Relaxed structures from a DFT study of (CH3)2NNH2 adsorbed on Cu(111)

They can include metastable forms and reference structures, such as a clean host or a free molecule. Learned potentials proposed many of the starting structures, and made any amorphous part.

A slab (C2Cu64H8N2), relaxed in rev-vdW-DF2 with the first 32 atoms held:
76
Lattice="10.2041 0 0 -5.102 8.837 0 0 0 22.5" pbc="T T F"
Cu 1.276 0.736 6
Cu 3.826 0.736 6
Cu 6.378 0.736 6
Cu 8.929 0.736 6
Cu 0 2.946 6
Cu 2.551 2.946 6
Cu 5.102 2.946 6
Cu 7.653 2.946 6
Cu -1.276 5.155 6
Cu 1.275 5.155 6
Cu 3.826 5.155 6
Cu 6.378 5.155 6
Cu -2.551 7.364 6
Cu 0 7.364 6
Cu 2.551 7.364 6
Cu 5.102 7.364 6
Cu 0 0 8.083
Cu 2.551 0 8.083
Cu 5.102 0 8.083
Cu 7.653 0 8.083
Cu -1.276 2.209 8.083
Cu 1.275 2.209 8.083
Cu 3.826 2.209 8.083
Cu 6.378 2.209 8.083
Cu -2.551 4.418 8.083
Cu 0 4.418 8.083
Cu 2.551 4.418 8.083
Cu 5.102 4.418 8.083
Cu -3.827 6.628 8.083
Cu -1.276 6.628 8.083
Cu 1.276 6.628 8.083
Cu 3.826 6.628 8.083
Cu -0.032 1.495 10.14
Cu 7.628 1.497 10.126
Cu -1.311 3.707 10.138
Cu 1.233 3.706 10.126
Cu -2.583 5.91 10.144
Cu -0.038 5.909 10.14
Cu 2.517 5.907 10.143
Cu -3.86 8.115 10.147
Cu 1.243 8.108 10.124
Cu 2.534 1.482 10.168
Cu 5.053 1.501 10.197
Cu 3.813 3.696 10.167
Cu 6.328 3.693 10.178
Cu 5.07 5.911 10.152
Cu -1.309 8.139 10.177
Cu 3.794 8.12 10.151
Cu 6.396 0.718 12.129
Cu 2.472 2.997 12.141
Cu 1.215 0.752 12.188
Cu 8.898 0.76 12.22
Cu -0.046 2.971 12.204
Cu 7.638 2.965 12.188
Cu -1.314 5.178 12.213
Cu 1.229 5.182 12.209
Cu 3.779 5.2 12.206
Cu 6.346 5.193 12.211
Cu -2.598 7.377 12.211
Cu -0.026 7.37 12.19
Cu 2.518 7.378 12.216
Cu 5.062 7.389 12.222
Cu 3.777 0.734 12.329
Cu 5.063 3.001 12.32
H 5.981 1.933 14.414
N 5.041 2.353 14.382
N 4.069 1.266 14.522
H 2.506 2.683 14.534
H 0.423 8.625 14.893
H 2.073 1.058 15.126
C 2.857 1.826 15.13
H 4.966 3.002 15.184
C 4.609 0.181 15.357
H -1.235 8.208 15.385
H 3.056 2.154 16.172
H 4.82 0.534 16.386

A slab (C2Cu64H8N2), relaxed in rev-vdW-DF2 with the first 32 atoms held:
76
Lattice="10.2041 0 0 -5.102 8.837 0 0 0 22.5" pbc="T T F"
Cu 1.276 0.736 6
Cu 3.826 0.736 6
Cu 6.378 0.736 6
Cu 8.929 0.736 6
Cu 0 2.946 6
Cu 2.551 2.946 6
Cu 5.102 2.946 6
Cu 7.653 2.946 6
Cu -1.276 5.155 6
Cu 1.275 5.155 6
Cu 3.826 5.155 6
Cu 6.378 5.155 6
Cu -2.551 7.364 6
Cu 0 7.364 6
Cu 2.551 7.364 6
Cu 5.102 7.364 6
Cu 0 0 8.083
Cu 2.551 0 8.083
Cu 5.102 0 8.083
Cu 7.653 0 8.083
Cu -1.276 2.209 8.083
Cu 1.275 2.209 8.083
Cu 3.826 2.209 8.083
Cu 6.378 2.209 8.083
Cu -2.551 4.418 8.083
Cu 0 4.418 8.083
Cu 2.551 4.418 8.083
Cu 5.102 4.418 8.083
Cu -3.827 6.628 8.083
Cu -1.276 6.628 8.083
Cu 1.276 6.628 8.083
Cu 3.826 6.628 8.083
Cu -0.031 1.491 10.139
Cu 2.518 1.492 10.148
Cu 5.067 1.491 10.139
Cu 1.242 3.702 10.142
Cu 3.793 3.704 10.138
Cu -2.585 5.912 10.139
Cu -0.031 5.909 10.142
Cu 2.518 5.91 10.144
Cu 5.066 5.909 10.138
Cu -3.86 8.119 10.148
Cu 1.244 8.117 10.141
Cu 3.792 8.119 10.141
Cu 7.619 1.515 10.184
Cu -1.33 3.69 10.184
Cu 6.365 3.689 10.184
Cu -1.31 8.12 10.151
Cu 6.319 0.744 12.178
Cu 8.906 0.742 12.182
Cu 1.24 0.756 12.212
Cu 3.782 0.759 12.216
Cu -0.017 2.962 12.184
Cu 2.511 2.97 12.214
Cu 5.037 2.962 12.178
Cu -1.313 5.2 12.179
Cu 1.238 5.178 12.204
Cu 3.786 5.178 12.205
Cu 6.33 5.201 12.178
Cu -2.593 7.39 12.216
Cu -0.04 7.386 12.213
Cu 2.511 7.384 12.204
Cu 5.061 7.385 12.214
Cu 7.624 2.96 12.434
N 7.565 2.982 14.625
H 5.565 3.158 14.703
H 6.353 4.583 14.703
H 6.675 1.07 14.799
H -1.488 4.746 14.813
H 8.457 1.094 14.899
H -0.566 3.22 14.907
N 6.362 3.648 15.141
C 7.54 1.621 15.198
C -1.498 3.719 15.206
H 7.466 1.677 16.298
H -1.589 3.745 16.306

A slab (C2Cu64H8N2), relaxed in rev-vdW-DF2 with the first 32 atoms held:
76
Lattice="10.2041 0 0 -5.102 8.837 0 0 0 22.5" pbc="T T F"
Cu 1.276 0.736 6
Cu 3.826 0.736 6
Cu 6.378 0.736 6
Cu 8.929 0.736 6
Cu 0 2.946 6
Cu 2.551 2.946 6
Cu 5.102 2.946 6
Cu 7.653 2.946 6
Cu -1.276 5.155 6
Cu 1.275 5.155 6
Cu 3.826 5.155 6
Cu 6.378 5.155 6
Cu -2.551 7.364 6
Cu 0 7.364 6
Cu 2.551 7.364 6
Cu 5.102 7.364 6
Cu 0 0 8.083
Cu 2.551 0 8.083
Cu 5.102 0 8.083
Cu 7.653 0 8.083
Cu -1.276 2.209 8.083
Cu 1.275 2.209 8.083
Cu 3.826 2.209 8.083
Cu 6.378 2.209 8.083
Cu -2.551 4.418 8.083
Cu 0 4.418 8.083
Cu 2.551 4.418 8.083
Cu 5.102 4.418 8.083
Cu -3.827 6.628 8.083
Cu -1.276 6.628 8.083
Cu 1.276 6.628 8.083
Cu 3.826 6.628 8.083
Cu -0.036 1.491 10.138
Cu 5.07 1.491 10.138
Cu 7.619 1.492 10.15
Cu -1.309 3.704 10.139
Cu 6.344 3.703 10.14
Cu -2.585 5.911 10.144
Cu -0.035 5.909 10.141
Cu 2.517 5.912 10.141
Cu 5.07 5.909 10.142
Cu -3.858 8.116 10.139
Cu -1.311 8.118 10.138
Cu 1.241 8.12 10.149
Cu 2.516 1.518 10.184
Cu 1.262 3.691 10.184
Cu 3.772 3.691 10.183
Cu 3.793 8.12 10.151
Cu 1.218 0.742 12.176
Cu 3.802 0.742 12.177
Cu 6.338 0.757 12.214
Cu 8.883 0.758 12.216
Cu -0.064 2.96 12.179
Cu 5.084 2.961 12.18
Cu 7.612 2.97 12.212
Cu -1.319 5.179 12.202
Cu 1.229 5.202 12.185
Cu 3.79 5.201 12.182
Cu 6.339 5.178 12.204
Cu -2.592 7.386 12.207
Cu -0.043 7.387 12.214
Cu 2.508 7.393 12.215
Cu 5.063 7.387 12.216
Cu 2.511 2.979 12.432
N 2.516 2.922 14.623
H 1.863 1.023 14.694
H 3.486 1.163 14.706
H 0.409 2.894 14.801
H 4.598 3.245 14.813
H 1.162 4.51 14.902
H 3.587 4.714 14.896
N 2.632 1.551 15.138
C 1.266 3.457 15.199
C 3.657 3.66 15.202
H 1.288 3.365 16.299
H 3.641 3.575 16.303

A slab (C2Cu64H8N2), relaxed in rev-vdW-DF2 with the first 32 atoms held:
76
Lattice="10.2041 0 0 -5.102 8.837 0 0 0 22.5" pbc="T T F"
Cu 1.276 0.736 6
Cu 3.826 0.736 6
Cu 6.378 0.736 6
Cu 8.929 0.736 6
Cu 0 2.946 6
Cu 2.551 2.946 6
Cu 5.102 2.946 6
Cu 7.653 2.946 6
Cu -1.276 5.155 6
Cu 1.275 5.155 6
Cu 3.826 5.155 6
Cu 6.378 5.155 6
Cu -2.551 7.364 6
Cu 0 7.364 6
Cu 2.551 7.364 6
Cu 5.102 7.364 6
Cu 0 0 8.083
Cu 2.551 0 8.083
Cu 5.102 0 8.083
Cu 7.653 0 8.083
Cu -1.276 2.209 8.083
Cu 1.275 2.209 8.083
Cu 3.826 2.209 8.083
Cu 6.378 2.209 8.083
Cu -2.551 4.418 8.083
Cu 0 4.418 8.083
Cu 2.551 4.418 8.083
Cu 5.102 4.418 8.083
Cu -3.827 6.628 8.083
Cu -1.276 6.628 8.083
Cu 1.276 6.628 8.083
Cu 3.826 6.628 8.083
Cu -0.032 1.492 10.145
Cu 2.514 1.491 10.138
Cu 5.068 1.493 10.141
Cu 7.622 1.492 10.143
Cu -1.308 3.699 10.143
Cu 1.24 3.702 10.146
Cu 3.793 3.699 10.148
Cu -2.586 5.911 10.14
Cu 2.517 5.911 10.145
Cu 5.07 5.912 10.148
Cu -3.861 8.124 10.137
Cu 3.792 8.121 10.145
Cu 6.343 3.702 10.152
Cu -0.034 5.932 10.18
Cu -1.292 8.11 10.178
Cu 1.223 8.11 10.18
Cu 1.236 0.759 12.21
Cu 3.777 0.783 12.182
Cu 6.342 0.786 12.183
Cu 8.891 0.763 12.206
Cu -0.042 2.965 12.206
Cu 2.511 2.966 12.213
Cu 5.061 2.972 12.219
Cu 7.612 2.969 12.22
Cu -1.336 5.16 12.183
Cu 1.249 5.162 12.195
Cu 3.795 5.173 12.207
Cu 6.334 5.178 12.219
Cu -2.617 7.384 12.181
Cu 2.531 7.384 12.195
Cu 5.064 7.389 12.212
Cu -0.027 7.379 12.386
H 1.15 5.273 14.474
N -0.285 7.52 14.523
H 2.382 7.474 14.472
H -1.206 7.092 14.692
H -0.41 8.526 14.694
C 0.71 5.585 15.457
C 1.885 7.691 15.454
H 1.762 8.78 15.54
H -0.281 5.118 15.55
N 0.602 7.026 15.564
H 1.36 5.22 16.262
H 2.537 7.336 16.262
